Relaxed structures: F-43m GaSb(110) on Fm-3m CdF2(110)

3 cells of GaSb(110) on 4 of CdF2(110), with [1-1-2] along [1-10]; the film is strained by +1.7% and +1.7% in the plane and −0.8% along its normal. The learned potential PET-MAD placed the film on the substrate, for up to three pairs of terminations. DFT then relaxed up to 6 Å on each side of the interface, with the rest of the substrate held and the rest of the film rigid, and the same atoms of each slab alone.

The interface (40 Cd, 80 F, 33 Ga and 33 Sb atoms), relaxed in r2SCAN+rVV10:
186
Lattice="7.6063 0 0 0 10.7569 0 0 0 56" pbc="T T F"
F 0.003 1.417 7.149
F 3.806 1.417 7.149
F 3.801 3.964 7.143
F 7.604 3.964 7.143
F 0.003 6.795 7.149
F 3.806 6.795 7.149
F 3.801 9.342 7.143
F 7.604 9.342 7.143
Cd 1.903 2.69 7.34
Cd 5.706 2.69 7.34
Cd 1.903 8.069 7.34
Cd 5.706 8.069 7.34
Cd 3.802 -0.001 8.99
Cd 7.606 -0.001 8.99
Cd 3.802 5.378 8.99
Cd 7.606 5.378 8.99
F 1.902 1.318 9.122
F 5.705 1.318 9.122
F 1.9 4.059 9.125
F 5.703 4.059 9.125
F 1.902 6.697 9.122
F 5.705 6.697 9.122
F 1.9 9.437 9.125
F 5.703 9.437 9.125
F 3.802 1.342 10.97
F 7.605 1.342 10.97
Cd 1.901 2.689 11.006
Cd 5.704 2.689 11.006
F 3.801 4.034 10.97
F 7.604 4.034 10.97
F 3.802 6.721 10.97
F 7.605 6.721 10.97
Cd 1.901 8.067 11.006
Cd 5.704 8.067 11.006
F 3.801 9.412 10.97
F 7.604 9.412 10.97
Cd 0 0 12.871
Cd 3.803 0 12.871
F 1.902 1.345 12.871
F 5.705 1.345 12.871
F 1.902 4.034 12.871
F 5.705 4.034 12.871
Cd 0 5.379 12.871
Cd 3.803 5.379 12.871
F 1.902 6.723 12.871
F 5.705 6.723 12.871
F 1.902 9.412 12.871
F 5.705 9.412 12.871
F 0 1.345 14.773
F 3.803 1.345 14.773
Cd 1.902 2.689 14.773
Cd 5.705 2.689 14.773
F 0 4.034 14.773
F 3.803 4.034 14.773
F 0 6.723 14.773
F 3.803 6.723 14.773
Cd 1.902 8.068 14.773
Cd 5.705 8.068 14.773
F 0 9.412 14.773
F 3.803 9.412 14.773
Cd 0 0 16.674
Cd 3.803 0 16.674
F 1.902 1.345 16.674
F 5.705 1.345 16.674
F 1.902 4.034 16.674
F 5.705 4.034 16.674
Cd 0 5.379 16.674
Cd 3.803 5.379 16.674
F 1.902 6.723 16.674
F 5.705 6.723 16.674
F 1.902 9.412 16.674
F 5.705 9.412 16.674
F 0 1.345 18.576
F 3.803 1.345 18.576
Cd 1.902 2.689 18.576
Cd 5.705 2.689 18.576
F 0 4.034 18.576
F 3.803 4.034 18.576
F 0 6.723 18.576
F 3.803 6.723 18.576
Cd 1.902 8.068 18.576
Cd 5.705 8.068 18.576
F 0 9.412 18.576
F 3.803 9.412 18.576
F 1.938 1.352 20.43
F 5.712 4.007 20.427
Cd 3.805 5.406 20.444
F 5.701 9.389 20.449
F 5.698 1.292 20.498
F 1.891 4.072 20.511
Cd 7.588 5.408 20.499
F 1.878 6.744 20.452
F 5.699 6.707 20.486
F 1.924 9.424 20.514
Cd 0.011 10.723 20.453
Cd 3.813 10.716 20.515
Cd 5.705 2.612 22.294
Cd 1.909 2.717 22.29
F 3.722 6.793 22.275
F 7.529 9.373 22.318
F 0.168 1.316 22.358
F 3.965 4.042 22.375
F 0.015 6.709 22.38
Cd 1.885 8.166 22.444
F 3.941 9.428 22.44
F 3.675 1.338 22.496
F 7.421 4.03 22.459
Cd 5.71 7.973 22.476
F 1.931 9.916 24.009
F 5.827 1.454 24.13
F 1.895 3.92 24.081
Cd 3.589 5.454 24.093
F 5.621 6.269 24.099
F 1.814 6.752 24.211
Cd 7.477 10.697 24.181
Cd 0.084 5.312 24.36
F 5.787 9.284 24.406
Cd 4.012 10.729 24.406
F 0.616 0.877 25.982
F 3.402 4.811 26.123
Sb 1.72 8.293 26.936
Sb 4.002 1.143 27.013
Sb 6.8 4.72 27.014
Ga 1.583 0.143 27.446
Ga 4.312 3.786 27.389
Ga 7.002 7.293 27.612
Ga 5.309 0.279 29.187
Ga 0.396 3.834 29.247
Ga 2.768 7.438 29.228
Sb 5.297 8.368 29.291
Sb 0.203 1.187 29.382
Sb 2.886 4.761 29.385
Sb 4.077 1.155 31.397
Sb 6.66 4.761 31.385
Ga 6.636 7.443 31.428
Sb 1.558 8.339 31.421
Ga 1.554 0.257 31.455
Ga 4.147 3.828 31.489
Ga 5.369 0.267 33.569
Sb 0.282 1.174 33.569
Ga 0.298 3.852 33.569
Sb 2.817 4.759 33.569
Ga 2.834 7.438 33.569
Sb 5.353 8.345 33.569
Ga 1.566 0.267 35.713
Sb 4.085 1.174 35.712
Ga 4.101 3.852 35.713
Sb 6.62 4.759 35.712
Ga 6.637 7.438 35.713
Sb 1.549 8.345 35.712
Ga 5.369 0.267 37.856
Sb 0.282 1.174 37.856
Ga 0.298 3.852 37.856
Sb 2.817 4.759 37.856
Ga 2.834 7.438 37.856
Sb 5.353 8.345 37.856
Ga 1.566 0.267 39.999
Sb 4.085 1.174 39.999
Ga 4.101 3.852 39.999
Sb 6.62 4.759 39.999
Ga 6.637 7.438 39.999
Sb 1.549 8.345 39.999
Ga 5.369 0.267 42.142
Sb 0.282 1.174 42.142
Ga 0.298 3.852 42.142
Sb 2.817 4.759 42.142
Ga 2.834 7.438 42.142
Sb 5.353 8.345 42.142
Ga 1.577 0.26 44.276
Sb 4.104 1.162 44.299
Ga 4.112 3.846 44.276
Sb 6.639 4.748 44.299
Ga 6.648 7.432 44.276
Sb 1.568 8.333 44.299
Sb 0.261 1.188 46.403
Sb 2.796 4.773 46.403
Sb 5.332 8.359 46.403
Ga 5.347 0.283 46.508
Ga 0.276 3.869 46.508
Ga 2.812 7.455 46.508
Ga 1.927 -0.001 48.049
Ga 4.462 3.585 48.049
Ga 6.998 7.17 48.049
Sb 4.235 1.058 48.809
Sb 6.77 4.644 48.809
Sb 1.699 8.229 48.809

The strained slab of F-43m GaSb(110) alone (33 Ga and 33 Sb atoms), relaxed in r2SCAN+rVV10:
66
Lattice="7.6063 0 0 0 10.7569 0 0 0 35.84" pbc="T T F"
Sb 4.24 1.048 6.985
Sb 6.776 4.634 6.985
Sb 1.705 8.219 6.984
Ga 4.468 3.576 7.733
Ga 7.003 7.162 7.734
Ga 1.932 10.748 7.733
Ga 5.345 0.268 9.287
Ga 0.275 3.854 9.287
Ga 2.809 7.439 9.287
Sb 0.26 1.176 9.375
Sb 2.796 4.761 9.374
Sb 5.331 8.347 9.375
Ga 1.578 0.247 11.504
Sb 4.106 1.151 11.478
Ga 4.114 3.833 11.504
Sb 6.641 4.737 11.477
Ga 6.649 7.419 11.504
Sb 1.57 8.322 11.478
Ga 5.375 0.252 13.633
Sb 0.287 1.159 13.633
Ga 0.304 3.837 13.633
Sb 2.823 4.744 13.633
Ga 2.839 7.423 13.633
Sb 5.358 8.33 13.633
Ga 1.572 0.252 15.776
Sb 4.091 1.159 15.776
Ga 4.107 3.837 15.776
Sb 6.626 4.744 15.776
Ga 6.643 7.423 15.776
Sb 1.555 8.33 15.776
Ga 5.375 0.252 17.919
Sb 0.287 1.159 17.919
Ga 0.304 3.837 17.919
Sb 2.823 4.744 17.919
Ga 2.839 7.423 17.919
Sb 5.358 8.33 17.919
Ga 1.572 0.252 20.062
Sb 4.091 1.159 20.062
Ga 4.107 3.837 20.062
Sb 6.626 4.744 20.062
Ga 6.643 7.423 20.062
Sb 1.555 8.33 20.062
Ga 5.375 0.252 22.206
Sb 0.287 1.159 22.205
Ga 0.304 3.837 22.206
Sb 2.823 4.744 22.205
Ga 2.839 7.423 22.206
Sb 5.358 8.33 22.205
Ga 1.583 0.246 24.339
Ga 4.118 3.831 24.339
Ga 6.653 7.417 24.339
Sb 4.109 1.147 24.363
Sb 6.645 4.733 24.363
Sb 1.574 8.319 24.363
Sb 0.267 1.173 26.467
Sb 2.802 4.758 26.467
Sb 5.338 8.344 26.467
Ga 5.353 0.268 26.571
Ga 0.282 3.854 26.571
Ga 2.818 7.44 26.571
Ga 4.468 3.57 28.112
Ga 7.003 7.155 28.112
Ga 1.932 10.741 28.112
Sb 4.24 1.043 28.873
Sb 6.776 4.629 28.873
Sb 1.705 8.214 28.873
